Relaxed point defects in NbVC2 (R-3m)

Each is one defect in a periodic cell, named by the atoms that it adds and removes. Nearby atoms may have rearranged, and its site needn't be the most stable one. Unless it was free, the lattice is the bulk crystal's, which may come from another functional.

One interstitial He atom (C8HeNb4V4, net moment 0.6 μB), relaxed in r2SCAN with the lattice free:
17
Lattice="3.126 1.8048 -5.0148 0 3.6096 5.0148 3.126 -1.8048 5.0148" pbc="T T T"
V 3.127 3.637 -2.387
C 3.127 1.963 -1.291
Nb 3.127 0.028 -0.007
C 1.582 0.92 1.309
C 4.672 0.92 1.309
C 3.127 3.637 1.28
V 1.75 -0.768 2.407
V 4.504 -0.768 2.407
V 3.127 1.618 2.407
He 3.127 3.637 3.23
C 3.127 0.028 3.707
C 1.45 2.669 3.724
C 4.803 2.669 3.724
Nb 3.127 -1.772 5.055
Nb 1.568 0.927 5.055
Nb 4.686 0.927 5.055
C 3.127 1.853 6.323
